Relaxed surfaces of CdSbBrO2 (Cmcm)

Miller indices refer to the conventional cell with roughly a = 5.5 Å, b = 12.6 Å, c = 5.4 Å. A slab's termination, or an adsorbate's site, needn't be the most stable one. Unless it was free, the lattice is the bulk crystal's, which may come from another functional.

A (010) slab (6 Br, 6 Cd, 12 O and 6 Sb atoms), relaxed in r2SCAN with the first 12 atoms held:
30
Lattice="5.3068 0 0 0 5.5774 0 0 0 32.4184" pbc="T T F"
Br 1.327 0 12.947
Br 3.98 2.789 13.331
Cd 1.327 2.789 15.048
Sb 3.98 0 15.198
O 0 1.278 16.209
O 2.653 1.278 16.209
O 0 4.299 16.209
O 2.653 4.299 16.209
Sb 1.327 0 17.22
Cd 3.98 2.789 17.37
Br 1.327 2.789 19.088
Br 3.98 0 19.471
Br 3.98 0 7.322
Cd 1.327 0 8.954
Sb 3.98 2.789 9.036
O 0.005 1.522 10.068
O 2.648 1.522 10.068
O 0.005 4.056 10.068
O 2.648 4.056 10.068
Sb 1.327 2.789 11.098
Cd 3.98 0 11.203
Cd 1.327 0 21.215
Sb 3.98 2.789 21.321
O 2.659 1.522 22.35
O 5.302 1.522 22.35
O 2.659 4.056 22.35
O 5.302 4.056 22.35
Sb 1.327 2.789 23.382
Cd 3.98 0 23.464
Br 1.327 0 25.097

A (130) slab (8 Br, 8 Cd, 16 O and 8 Sb atoms), relaxed in r2SCAN with the first 20 atoms held:
40
Lattice="5.3068 0 0 0 10.3778 0 0 0 25.9102" pbc="T T F"
O 0 6.577 10.549
O 2.653 6.577 10.549
Sb 3.98 8.205 10.49
Br 3.98 1.181 10.634
Cd 3.98 4.672 10.591
Cd 1.327 0.165 12.019
Br 1.327 3.656 11.976
Sb 1.327 7.009 12.12
O 0 8.638 12.062
O 2.653 8.638 12.062
O 0 0.695 13.849
O 2.653 0.695 13.849
Sb 3.98 2.324 13.79
Br 3.98 5.677 13.935
Cd 3.98 9.169 13.891
Cd 1.327 4.661 15.319
Br 1.327 8.152 15.276
Sb 1.327 1.128 15.42
O 0 2.757 15.362
O 2.653 2.757 15.362
Sb 3.98 3.58 7.186
O 2.696 1.997 7.381
O 5.264 1.997 7.381
Br 3.98 7.055 7.366
Cd 3.98 0.247 7.933
Br 1.327 9.421 8.426
O 0.004 4.165 8.717
O 2.649 4.165 8.717
Cd 1.327 6.075 8.693
Sb 1.327 2.505 8.808
Sb 3.98 6.828 17.102
Cd 3.98 3.258 17.217
O 2.658 5.169 17.194
O 5.302 5.169 17.194
Br 3.98 10.29 17.484
Cd 1.327 9.087 17.977
Br 1.327 2.278 18.544
O 0.043 7.336 18.529
O 2.611 7.336 18.529
Sb 1.327 5.753 18.724
